Relaxed structures: Fm-3m Ir(100) on Fm-3m LiF(100)

1 cell of Ir(100) on 1 of LiF(100), with [01-1] along [011]; the film is strained by +3.5% and +3.5% in the plane and −2.4% along its normal. The learned potential PET-MAD placed the film on the substrate, for up to three pairs of terminations. DFT then relaxed up to 6 Å on each side of the interface, with the rest of the substrate held and the rest of the film rigid, and the same atoms of each slab alone.

The strained slab of Fm-3m Ir(100) alone (Ir7), relaxed in r2SCAN+rVV10:
7
Lattice="2.8046 0 0 0 2.8046 0 0 0 25.6" pbc="T T F"
Ir 1.404 1.353 7.292
Ir 0.002 2.756 9.036
Ir 1.404 1.353 10.917
Ir 0.002 2.756 12.798
Ir 1.405 1.353 14.681
Ir 0.003 2.753 16.568
Ir 1.408 1.349 18.319
